Relaxed structures: amorphous Nb77Al23 oxide

A learned potential made each cell by melting and quenching, and DFT then relaxed it at 0 K.

A cell of the glass, with its volume free (Al7Nb23O68), relaxed in r2SCAN+rVV10:
98
Lattice="11.1912 0 0 0 11.1912 0 0 0 11.1912" pbc="T T T"
O 7.642 5.249 0.118
O 5.926 7.88 0.346
Nb 4.199 6.628 0.412
O 10.749 0.338 0.489
O 8.427 7.724 0.494
O 8.378 2.525 0.551
Nb 9.142 4.213 0.693
O 1.866 9.556 0.809
O 3.986 4.874 0.997
Al 3.009 3.419 1.053
Al 6.014 9.484 1.11
O 10.396 6.168 1.437
O 6.366 1.241 1.51
O 4.507 10.407 1.453
O 1.455 3.999 1.613
O 3.603 2.006 1.93
O 3.985 7.783 1.865
Al 3.182 9.335 1.929
O 8.974 9.721 1.948
Nb 10.898 10.672 2.093
Nb 9.376 7.626 2.16
O 9.968 3.934 2.416
O 11.148 8.694 2.424
Nb 4.974 1.085 2.663
Nb 0.366 4.961 2.721
O 6.555 9.527 2.821
O 1.263 0.157 2.898
O 1.664 6.524 2.865
O 8.19 6.578 3.156
O 9.769 0.362 3.311
O 2.483 9.187 3.552
Nb 8.271 10.335 3.702
O 5.3 2.582 3.822
O 10.619 6.669 4.004
Nb 1.02 7.845 4.021
O 4.329 10.84 4.027
O 7.16 0.746 4.145
O 9.008 8.651 4.244
Al 5.417 9.423 4.214
O 0.783 4.029 4.37
O 4.827 7.842 4.631
Nb 2.231 11.03 4.606
O 2.867 1.651 4.69
O 3.997 4.935 4.682
O 0.456 9.617 4.933
Nb 8.777 6.789 5.124
O 6.714 9.853 5.32
O 8.324 4.946 5.427
O 0.632 0.909 5.502
Nb 4.541 3.089 5.46
Nb 3.835 6.562 5.508
O 2.039 7.179 5.535
Nb 1.265 2.759 5.702
O 9 10.874 5.655
Nb 7.029 0.69 6.088
O 7.436 7.53 6.213
O 5.319 1.362 6.26
O 2.476 10.377 6.339
O 5.88 3.93 6.369
Nb 10.663 10.52 6.388
O 2.913 3.312 6.488
O 10.048 6.755 6.49
O 7.888 2.204 6.729
Nb 7.859 4.115 7.046
O 4.839 9.348 7.094
O 0.378 3.283 7.156
O 4.471 6.367 7.221
Nb 6.612 8.975 7.275
O 10.567 9.019 7.457
Al 3.498 10.29 7.736
O 7.225 10.707 7.664
O 10.614 0.558 7.806
O 9.339 4.021 8.069
O 6.981 5.239 8.304
O 3.638 0.719 8.394
Al 5.241 5.357 8.431
Nb 10.515 7.112 8.359
O 4.432 3.825 8.62
O 0.373 5.622 8.55
Al 10.96 3.942 8.799
O 6.799 8.169 8.922
O 3.105 9.193 9.017
O 8.965 6.814 9.254
Nb 4.222 2.177 9.356
O 0.391 2.42 9.588
Nb 10.865 0.772 9.691
O 1.041 10.686 9.662
O 8.888 0.762 9.832
O 0.183 8.08 9.809
O 6.001 1.759 9.887
O 5.359 6.131 10.024
Nb 1.753 8.956 10.233
Nb 7.296 6.897 10.377
O 10.287 4.294 10.529
O 3.072 2.565 10.7
O 2.713 7.183 10.716
Nb 7.399 1.021 10.924
O 6.971 10.443 11.184

A cell of the glass, with its volume free (Al7Nb23O68), relaxed in r2SCAN+rVV10:
98
Lattice="11.1663 0 0 0 11.1663 0 0 0 11.1663" pbc="T T T"
O 8.824 10.933 0.002
Nb 7.547 5.017 0.101
O 9.386 7.797 0.082
O 5.775 4.233 0.157
O 9.481 4.746 0.461
O 1.127 7.18 0.488
Nb 4.525 2.988 0.733
Nb 10.599 6.477 0.666
O 2.599 1.181 0.85
Nb 2.517 5.504 0.787
O 3.882 9.757 0.758
O 10.49 1.979 0.866
O 3.836 6.759 0.902
Al 4.731 8.254 1.015
O 0.687 4.815 1.194
Nb 9.167 0.577 1.594
Nb 1.04 1.319 1.812
O 7.901 1.901 1.843
O 7.399 5.875 1.83
O 11.069 10.904 1.774
O 3.438 4.113 2.004
O 5.307 2.44 2.319
O 5.777 8.23 2.414
O 10.455 6.417 2.595
O 1.055 2.925 2.805
O 2.238 5.883 2.906
Al 6.801 2.267 3.19
Nb 0.539 4.928 3.184
O 8.988 10.594 3.153
Nb 6.756 6.978 3.293
O 5.351 5.56 3.535
O 1.239 0.561 3.598
O 8.402 7.817 3.643
Al 10.9 10.608 3.622
O 11.087 8.842 3.739
O 10.037 1.447 3.895
O 10.21 4.011 3.911
Nb 3.762 4.8 4.009
O 6.877 0.822 4.185
O 7.481 3.477 4.27
Nb 10.112 7.492 4.496
Nb 0.462 2.328 4.77
O 1.593 4.087 4.8
O 0.367 6.195 4.863
Nb 8.45 0.375 5.015
O 4.356 3.319 5.069
O 6.304 7.294 5.228
O 8.797 5.786 5.285
Nb 8.874 3.966 5.419
O 3.26 5.884 5.408
O 10.526 10.764 5.436
O 1.621 1.482 6.029
Al 1.603 5.616 6.043
O 10.564 2.974 6.096
O 7.973 10.159 6.131
O 10.165 8.23 6.209
O 8.365 1.775 6.298
O 6.127 4.831 6.604
Nb 6.511 6.635 6.929
O 1.757 10.106 6.949
Nb 4.904 3.278 6.957
Nb 11.092 9.791 6.985
O 4.174 1.321 7.138
O 1.576 7.109 7.171
O 8.615 3.998 7.414
Nb 2.485 0.735 7.524
O 1.162 4.675 7.49
O 6.164 8.746 7.649
O 8.24 6.935 7.738
Al 7.369 10 7.761
O 3.693 4.022 7.982
O 5.029 6.66 8.143
O 6.235 2.696 8.207
O 10.476 10.962 8.213
Nb 8.087 2.441 8.286
O 7.656 0.421 8.476
O 1.896 2.12 8.604
O 11.001 8.52 8.716
Nb 1.357 7.319 8.933
O 8.558 9.346 8.983
Nb 1.728 3.937 9.07
Nb 4.849 8.335 9.085
Nb 9.195 7.535 9.284
O 2.938 8.325 9.3
O 4.951 10.277 9.364
O 2.412 11.028 9.399
Al 9.143 11.139 9.428
O 9.548 1.758 9.456
O 10.691 6.333 9.637
O 0.17 3.689 9.946
O 2.144 5.797 9.856
O 7.666 6.329 10.05
O 8.091 3.46 10.154
Nb 3.77 11.089 10.623
O 4.834 1.503 10.748
Al 9.858 3.101 10.698
O 5.646 8.013 10.679
O 2.997 3.836 10.842

A cell of the glass, with its volume free (Al7Nb23O68), relaxed in r2SCAN+rVV10:
98
Lattice="11.3984 0 0 0 11.3984 0 0 0 11.3984" pbc="T T T"
Nb 3.945 0.324 0.12
O 4.943 7.591 0.146
O 10.279 8.016 0.129
Nb 7.469 0.994 0.271
O 7.462 2.801 0.683
O 9.105 5.56 0.652
Nb 10.139 9.933 0.972
O 8.623 11.008 1.134
O 6.063 4.832 1.321
Al 1.12 0.886 1.407
Nb 6.339 6.653 1.419
O 2.893 0.922 1.523
Al 4.163 8.51 1.458
O 4.722 10.179 1.521
O 0.216 10.795 1.62
O 0.229 6.233 1.748
O 2.6 7.773 1.68
Nb 9.842 6.818 1.948
O 6.412 0.998 2.07
O 7.854 7.158 2.283
O 0.426 2.158 2.367
O 9.98 8.662 2.43
Nb 6.621 3.185 2.514
O 5.168 7.559 2.663
Nb 1.831 6.463 2.786
Al 5.619 11.016 2.86
O 8.299 2.388 3.312
O 5.048 2.833 3.379
O 3.549 5.778 3.416
O 7.036 4.674 3.635
O 1.137 4.732 3.676
O 9.697 6.014 3.744
O 6.821 9.935 3.669
O 4.487 0.092 4.022
Nb 0.833 2.946 3.968
O 1.375 7.582 4.13
Al 4.109 1.691 4.399
O 2.418 2.186 4.402
Nb 4.716 6.602 4.677
Nb 8.27 5.586 4.898
O 6.774 7.011 4.852
Nb 8.865 2.005 5.024
O 10.791 2.422 5.077
O 4.816 8.448 5.192
Nb 6.654 9.027 5.224
O 9.458 0.062 5.374
O 7.091 1.312 5.503
O 8.571 3.844 5.529
O 0.06 9.135 5.761
O 5.187 5.185 5.886
O 3.178 6.642 5.935
Nb 1.459 7.818 6.072
O 4.335 1.886 6.156
O 8.399 8.829 6.179
Nb 10.059 10.113 6.548
O 8.633 6.251 6.577
O 6.219 10.335 6.554
O 0.571 6.632 7.043
Nb 7.126 0.449 7.198
O 8.712 1.954 7.247
O 2.5 8.915 7.182
Nb 3.936 5.185 7.394
O 2.181 4.745 7.492
O 10.767 4.295 7.642
Al 8.566 7.615 7.669
O 11.015 10.978 7.831
Nb 4.032 1.779 7.917
O 2.097 1.962 7.928
O 8.55 10.859 8.027
O 10.032 8.559 8.104
O 5.925 1.194 8.346
O 4.478 3.598 8.286
Al 0.713 5.241 8.345
O 3.542 11.242 8.26
Nb 9.739 3.007 8.369
O 6.975 7.934 8.43
O 4.28 6.414 8.708
Nb 2.999 9.632 8.874
O 10.876 1.704 9.08
Al 9.874 0.041 9.219
O 9.125 6.605 9.226
O 4.607 8.853 9.241
O 1.216 9.015 9.539
O 6.484 5.447 9.593
O 0.371 6.47 9.583
Nb 1.448 2.229 9.695
O 8.763 3.771 9.732
Nb 5.768 7.311 9.669
Nb 11.007 8.114 9.717
O 1.033 3.977 9.762
O 8.599 0.943 10.181
O 3.364 1.733 10.224
Nb 8.23 5.506 10.348
O 10.306 10.203 10.429
O 3.005 10.357 10.806
O 5.804 0.447 10.955
O 0.858 1.255 11.146
O 7.243 7.197 11.111

A cell of the glass, with its volume free (Al7Nb23O68), relaxed in r2SCAN+rVV10:
98
Lattice="11.1847 0 0 0 11.1847 0 0 0 11.1847" pbc="T T T"
O 10.148 8.577 0.111
Nb 8.046 3.813 0.236
O 7.618 5.66 0.234
O 1.085 6.592 0.244
O 7.06 8.29 0.414
O 4.464 9.616 0.433
O 0.01 0.436 0.732
Nb 5.114 7.985 0.892
Al 0.024 7.565 1.231
Nb 10.053 10.226 1.196
O 4.19 1.83 1.398
O 6.674 0.328 1.54
O 9.713 6.6 1.454
O 0.507 4.56 1.596
O 6.777 3.377 1.693
Nb 2.356 5.655 1.719
O 3.384 7.146 1.68
O 3.729 4.137 1.797
O 9.082 3.88 2.071
O 0.066 9.017 2.299
O 8.821 10.435 2.546
O 5.689 7.715 2.705
O 0.764 6.684 2.813
Nb 10.144 5.288 2.874
Nb 4.414 2.666 3.028
O 8.497 1.795 3.313
Nb 7.326 0.25 3.494
Nb 7.556 3.399 3.484
O 6.039 1.795 3.75
O 5.811 10.231 3.696
O 5.493 4.242 3.829
O 2.769 5.311 3.79
O 8.255 5.268 3.816
Al 0.068 8.194 3.958
O 2.985 2.312 4.103
O 9.829 7.043 4.1
O 11.138 4.654 4.279
Nb 5.666 8.513 4.479
Al 1.264 5.787 4.639
Nb 4.486 5.628 4.797
O 4.002 7.494 4.787
O 7.627 8.56 4.821
O 10.577 9.613 4.803
O 6.253 6.531 5.067
Nb 8.191 6.715 5.197
O 1.128 7.483 5.17
O 8.03 11.058 5.202
O 7.995 3.315 5.429
O 2.958 0.075 5.493
Al 2.071 1.615 5.55
O 0.434 1.307 5.967
Nb 9.215 9.717 5.961
O 5.177 9.357 6.165
O 4.123 4.894 6.363
O 1.528 5.435 6.356
O 9.125 7.878 6.619
O 2.437 2.816 6.822
O 8.134 5.681 6.757
Nb 3.523 10.073 6.765
Al 1.605 7.26 6.956
O 2.133 8.953 7.041
Nb 8.318 3.548 7.267
Al 10.685 1.047 7.371
O 6.309 3.338 7.418
O 9.897 10.625 7.37
O 9.203 2.006 7.604
Nb 2.427 4.407 7.696
O 9.958 4.567 7.739
O 0.087 7.169 7.853
O 3.594 0.158 8.139
Nb 9.679 6.394 8.147
O 2.835 6.538 8.136
O 5.577 6.144 8.341
Nb 5.773 4.387 8.833
O 0.393 1.148 8.925
O 4.181 8.947 8.868
O 3.833 3.917 9.019
O 1.077 4.354 9.031
Al 4.247 7.165 8.954
O 8.292 7.443 9.175
O 7.685 4.26 9.292
O 5.741 0.023 9.871
Nb 3.892 10.552 9.867
O 10.153 6.067 10.043
O 3.276 1.429 10.3
Nb 1.253 1.043 10.507
O 2.096 10.45 10.487
O 7.8 2.055 10.641
O 4.725 6.892 10.647
O 5.494 3.634 10.717
Nb 0.363 4.756 10.773
O 9.919 3.745 10.916
Nb 7.166 0.38 11.003
Nb 8.525 7.285 10.998
O 8.74 10.58 10.975
O 1.446 2.794 11.143
Nb 3.688 3.202 11.115
O 2.616 4.886 11.092

A cell of the glass, with its volume free (Al7Nb23O68), relaxed in r2SCAN+rVV10:
98
Lattice="11.1862 0 0 0 11.1862 0 0 0 11.1862" pbc="T T T"
Al 0.939 8.827 0.147
O 10.277 9.039 0.141
Nb 9.965 1.87 0.164
Nb 5.908 5.746 0.237
O 0.012 3.447 0.392
O 6.412 3.728 0.503
O 2.471 7.919 0.482
O 7.539 9.77 0.457
O 5.077 7.408 0.595
Nb 4.677 2.806 0.927
O 10.065 5.783 1.026
O 9.912 0.348 1.182
O 2.06 5.283 1.232
Al 1.43 3.643 1.337
O 1.212 10.204 1.31
O 2.568 2.306 1.42
Nb 8.941 9.805 1.445
Nb 2.623 0.174 1.51
O 4.878 1.163 1.517
O 8.888 2.796 1.489
O 7.198 5.855 1.637
O 4.559 4.493 2.128
Nb 4.144 8.206 2.054
Nb 7.755 4.065 2.193
O 3.744 10.062 2.192
O 9.233 8.098 2.424
Al 2.097 5.629 3.049
Nb 9.958 6.502 3.035
O 3.158 7.07 3.046
O 1.147 3.822 3.082
O 5.624 8.247 3.105
O 8.206 10.559 3.124
O 0.571 6.518 3.177
O 6.556 3.293 3.299
O 9.027 4.869 3.356
O 1.742 0.764 3.497
O 4.031 2.443 3.932
Nb 4.929 4.358 4.029
Nb 2.237 2.564 4.088
O 3.063 4.76 4.355
O 5.845 5.912 4.416
O 5.532 10.551 4.445
Al 6.049 7.624 4.681
Nb 7.357 10.542 4.748
O 2.803 9.839 4.81
O 9.75 6.873 4.943
O 7.566 8.519 4.946
O 11.027 9.261 4.916
Nb 1.004 10.612 5.074
O 10.79 0.863 5.213
O 7.868 1.131 5.266
O 5.678 3.639 5.772
O 1.864 2.461 5.89
Nb 4.248 10.262 5.917
O 4.948 8.168 5.955
Nb 9.322 8.254 6.08
O 8.885 10.201 6.168
O 4.065 0.854 6.349
Nb 9.388 0.994 6.416
O 6.302 10.331 6.819
O 1.379 10.778 6.854
Al 3.064 2.076 7.108
O 9.368 2.748 7.172
O 8.169 7.349 7.233
Nb 5.524 4.147 7.498
O 10.632 8.377 7.549
O 5.333 6.032 7.577
O 3.714 9.525 7.637
O 3.793 3.532 7.714
O 7.636 4.627 7.881
Nb 4.626 7.853 7.925
O 10.514 0.36 7.971
O 7.935 0.832 8.009
Al 7.903 6.218 8.531
Nb 6.907 10.47 8.536
O 2.624 1.157 8.564
O 6.306 2.751 8.626
Nb 8.193 2.853 8.662
Nb 0.921 0.114 8.819
O 6.019 8.574 8.833
O 3.24 7.128 9.047
O 8.618 9.447 9.138
O 5.499 0.095 9.375
O 9.434 6.596 9.431
Nb 10.135 8.431 9.362
O 0.803 9.582 9.615
Al 3.972 0.882 9.743
O 9.414 4.015 9.8
O 1.284 4.973 9.908
O 6.843 6.146 9.936
O 0.296 1.177 10.235
O 8.538 1.668 10.221
O 4.231 2.478 10.373
O 0.453 7.193 10.418
Nb 10.638 5.3 10.563
Nb 2.538 6.238 10.596
O 4.136 5.172 10.72
O 2.985 11.184 10.875

A cell of the glass, with its volume free (Al7Nb23O68), relaxed in r2SCAN+rVV10:
98
Lattice="10.9456 0 0 0 10.9456 0 0 0 10.9456" pbc="T T T"
O 8.58 6.069 0.013
Nb 7.146 7.777 0.052
Nb 7.097 1.293 0.152
O 5.553 2.834 0.46
O 3.543 7.47 0.48
O 6.048 6.28 0.626
O 8.322 0.034 0.669
Nb 1.627 0.493 0.725
O 10.707 4.494 0.929
O 8.578 8.476 0.913
O 3.185 1.354 1.074
O 2.488 5.021 1.24
O 5.986 8.794 1.207
Al 9.074 5.026 1.32
O 0.039 10.024 1.366
O 7.512 4.195 1.537
O 0.523 1.691 1.628
O 2.433 9.748 1.554
O 1.022 7.188 1.668
Nb 4.207 8.832 1.699
Al 4.777 1.586 1.809
O 6.696 1.568 2.149
Nb 0.909 5.209 2.192
Nb 8.97 10.007 2.264
Nb 0.831 8.763 2.572
O 4.777 10.766 2.553
O 9.694 5.832 2.771
Al 7.505 2.982 2.852
O 9.226 2.977 3.026
O 9.723 0.428 3.21
O 4.406 2.664 3.205
O 4.24 7.884 3.186
O 9.966 8.531 3.214
O 7.416 10.006 3.311
Nb 10.839 2.108 3.442
O 0.912 3.747 3.404
O 4.883 5.492 3.624
O 7.25 7.097 4.001
O 1.093 6.313 4.073
O 1.778 9.223 4.182
Nb 5.811 10.613 4.197
O 1.285 0.958 4.281
O 6.735 3.411 4.331
Nb 8.997 6.671 4.336
Nb 4.646 3.872 4.575
Nb 5.362 6.956 4.882
O 5.504 9.034 4.938
O 3.943 0.302 4.972
O 2.978 4.46 5.285
O 10.221 2.091 5.428
O 8.702 5.203 5.431
Nb 2.274 10.702 5.358
O 6.581 0.78 5.561
Nb 1.959 6.06 5.649
O 3.656 6.974 5.673
O 9.884 7.644 5.658
Al 7.3 4.23 5.78
O 5.837 5.229 5.842
O 4.883 2.72 6.317
O 10.916 10.169 6.361
O 6.329 7.546 6.611
Nb 10.629 1.012 6.833
O 0.859 4.912 6.813
O 1.317 7.498 6.846
O 2.978 9.554 6.823
O 1.725 1.033 6.995
O 7.441 3.025 7.065
Nb 5.933 1.526 7.206
Nb 10.476 8.297 7.365
O 8.696 9.177 7.594
O 5.944 10.389 7.716
O 8.967 0.933 7.77
Nb 6.955 8.696 7.866
O 4.306 1.098 8.448
O 10.72 2.411 8.356
O 9.887 6.915 8.392
Nb 2.496 8.645 8.352
Al 2.577 1.499 8.502
Nb 0.714 4.218 8.498
O 2.255 3.22 8.633
Nb 8.665 2.66 8.672
O 9.604 4.43 8.696
O 3.199 6.946 8.806
O 0.727 9.035 8.803
O 6.852 1.654 9.057
O 7.421 7.155 9.066
Al 8.667 5.86 9.208
O 7.258 4.446 9.348
Al 5.04 10.533 9.328
O 3.543 9.63 9.548
O 6.247 9.079 9.703
O 1.641 0.76 9.844
O 1.256 5.48 9.783
O 4.438 4.824 10.102
O 8.652 2.427 10.528
Nb 3.031 5.938 10.481
O 5.529 0.31 10.895
Nb 6.221 4.531 10.883
